Relaxed structures: P-43m Cu3VS4(100) on Pna21 CdP2(100)

2 cells of Cu3VS4(100) on 2 of CdP2(100), with [011] along [01-1]; the film is strained by +1.1% and −3.2% in the plane and +0.6% along its normal. The learned potential PET-MAD placed the film on the substrate, for up to three pairs of terminations. DFT then relaxed up to 6 Å on each side of the interface, with the rest of the substrate held and the rest of the film rigid, and the same atoms of each slab alone.

The interface (16 Cd, 30 Cu, 32 P, 40 S and 10 V atoms), relaxed in r2SCAN+rVV10:
128
Lattice="5.1701 5.4024 0 -5.1701 5.4024 0 0 0 60.48" pbc="T T F"
P -0.648 2.498 7.661
P -0.648 7.901 7.661
Cd -2.375 6.047 7.946
Cd 2.795 6.047 7.946
P -1.759 3.843 8.953
P 3.411 3.843 8.953
P 0.71 1.497 9.105
P 0.71 6.899 9.105
P 1.788 3.017 10.212
P 1.788 8.42 10.212
Cd 0.014 4.845 10.552
Cd 0.014 10.248 10.552
Cd -2.582 7.562 12.445
Cd 2.588 7.562 12.445
P -0.795 5.72 12.78
P 4.375 5.72 12.78
P -1.813 4.176 13.904
P 3.357 4.176 13.904
P 0.772 1.226 14.028
P 0.772 6.628 14.028
P -3.38 5.085 15.152
P 1.79 5.085 15.152
Cd 0.003 3.242 15.487
Cd 0.003 8.645 15.487
Cd -2.582 5.944 17.405
Cd 2.588 5.944 17.405
P -0.795 2.384 17.74
P -0.795 7.786 17.74
P -1.813 3.927 18.863
P 3.357 3.927 18.863
P 0.772 1.475 18.988
P 0.772 6.878 18.988
P 1.79 3.019 20.112
P 1.79 8.421 20.112
Cd 0.003 4.861 20.447
Cd 0.003 10.264 20.447
Cd 2.607 7.498 22.317
Cd -2.641 7.6 22.422
P -0.865 5.716 22.638
P 4.342 5.641 22.72
P -1.848 4.146 23.757
P 0.771 6.591 23.845
P 3.288 4.16 23.908
P 0.729 1.121 24.019
Cd 0.121 3.555 25.241
P -3.26 5.095 25.156
P 1.907 5.325 25.182
Cd 0.15 8.625 25.206
Cu 0.338 1.141 26.317
S 4.149 5.308 27.638
S 1.38 7.869 27.638
S 1.472 2.481 27.736
S -1.021 5.261 27.666
V 0.183 6.564 28.918
Cu 2.773 6.604 28.897
V 0.195 1.171 28.98
Cu 0.178 3.879 29.008
Cu -2.383 6.481 28.975
Cu 0.18 9.263 28.963
S -1.077 2.453 30.244
S 1.463 5.308 30.219
S -1.079 7.841 30.227
S -3.759 5.26 30.263
Cu 0.171 1.168 31.641
Cu 0.188 6.568 31.622
S 1.425 2.457 33.028
S -1.063 5.274 33.027
S 4.107 5.274 33.027
S 1.425 7.859 33.028
V 0.182 1.163 34.312
Cu 0.177 3.863 34.315
Cu -2.403 6.564 34.313
V 0.182 6.565 34.312
Cu 2.767 6.564 34.313
Cu 0.177 9.266 34.315
S -1.065 2.451 35.599
S -3.746 5.273 35.601
S 1.424 5.273 35.601
S -1.065 7.854 35.599
Cu 0.182 1.163 36.999
Cu 0.182 6.565 36.999
S 1.425 2.457 38.401
S -1.063 5.274 38.399
S 4.107 5.274 38.399
S 1.425 7.859 38.401
V 0.182 1.163 39.685
Cu 0.177 3.863 39.688
Cu -2.403 6.564 39.686
V 0.182 6.565 39.685
Cu 2.767 6.564 39.686
Cu 0.177 9.266 39.688
S -1.065 2.451 40.972
S -3.746 5.273 40.973
S 1.424 5.273 40.973
S -1.065 7.854 40.972
Cu 0.182 1.163 42.371
Cu 0.182 6.565 42.371
S 1.425 2.457 43.773
S -1.063 5.274 43.772
S 4.107 5.274 43.772
S 1.425 7.859 43.773
V 0.182 1.163 45.057
Cu 0.177 3.863 45.061
Cu -2.403 6.564 45.059
V 0.182 6.565 45.057
Cu 2.767 6.564 45.059
Cu 0.177 9.266 45.061
S -1.065 2.451 46.344
S -3.746 5.273 46.346
S 1.424 5.273 46.346
S -1.065 7.854 46.344
Cu 0.182 6.567 47.724
Cu 0.185 1.166 47.76
S -1.059 5.277 49.129
S 1.423 7.861 49.124
S 1.431 2.453 49.165
S 4.106 5.28 49.169
Cu 0.145 3.856 50.433
Cu -2.404 6.533 50.438
V 0.186 6.568 50.379
Cu 2.774 6.614 50.435
Cu 0.224 9.279 50.436
V 0.186 1.165 50.483
S -1.036 2.43 51.744
S 1.453 5.248 51.709
S -3.764 5.299 51.744
S -1.084 7.887 51.709
Cu 0.179 6.562 52.87

The strained slab of P-43m Cu3VS4(100) alone (30 Cu, 40 S and 10 V atoms), relaxed in r2SCAN+rVV10:
80
Lattice="5.1701 5.4024 0 -5.1701 5.4024 0 0 0 40.32" pbc="T T F"
Cu 0.165 1.144 6.983
S 1.435 2.46 8.143
S 4.071 5.225 8.143
S -1.056 5.266 8.112
S 1.394 7.82 8.112
Cu 0.131 3.855 9.423
Cu -2.413 6.501 9.41
V 0.168 6.544 9.367
Cu 2.75 6.586 9.41
Cu 0.207 9.234 9.422
V 0.168 1.141 9.468
S -1.079 2.437 10.722
S -3.754 5.249 10.723
S 1.421 5.26 10.684
S -1.085 7.83 10.682
Cu 0.171 1.146 12.115
Cu 0.17 6.549 12.086
S 1.413 2.44 13.501
S -1.075 5.258 13.499
S 4.095 5.258 13.499
S 1.413 7.843 13.501
V 0.169 1.147 14.785
Cu 0.164 3.847 14.788
Cu -2.416 6.548 14.786
V 0.169 6.549 14.785
Cu 2.754 6.548 14.786
Cu 0.164 9.25 14.788
S -1.078 2.435 16.072
S -3.759 5.257 16.073
S 1.411 5.257 16.073
S -1.078 7.838 16.072
Cu 0.169 1.147 17.471
Cu 0.169 6.549 17.471
S 1.413 2.44 18.873
S -1.075 5.258 18.872
S 4.095 5.258 18.872
S 1.413 7.843 18.873
V 0.169 1.147 20.157
Cu 0.164 3.847 20.161
Cu -2.416 6.548 20.159
V 0.169 6.549 20.157
Cu 2.754 6.548 20.159
Cu 0.164 9.25 20.161
S -1.078 2.435 21.444
S -3.759 5.257 21.446
S 1.411 5.257 21.446
S -1.078 7.838 21.444
Cu 0.169 1.147 22.844
Cu 0.169 6.549 22.844
S 1.413 2.44 24.246
S -1.075 5.258 24.244
S 4.095 5.258 24.244
S 1.413 7.843 24.246
V 0.169 1.147 25.53
Cu 0.164 3.847 25.533
Cu -2.416 6.548 25.531
V 0.169 6.549 25.53
Cu 2.754 6.548 25.531
Cu 0.164 9.25 25.533
S -1.078 2.435 26.817
S -3.759 5.257 26.818
S 1.411 5.257 26.818
S -1.078 7.838 26.817
Cu 0.172 1.15 28.233
Cu 0.169 6.551 28.197
S 1.419 2.437 29.638
S -1.072 5.261 29.601
S 4.093 5.264 29.641
S 1.41 7.845 29.596
Cu 0.132 3.84 30.906
Cu -2.417 6.517 30.91
V 0.173 6.552 30.851
Cu 2.761 6.598 30.907
Cu 0.211 9.263 30.908
V 0.173 1.149 30.955
S -1.049 2.414 32.216
S 1.441 5.232 32.182
S -3.777 5.283 32.216
S -1.097 7.871 32.181
Cu 0.166 6.546 33.342
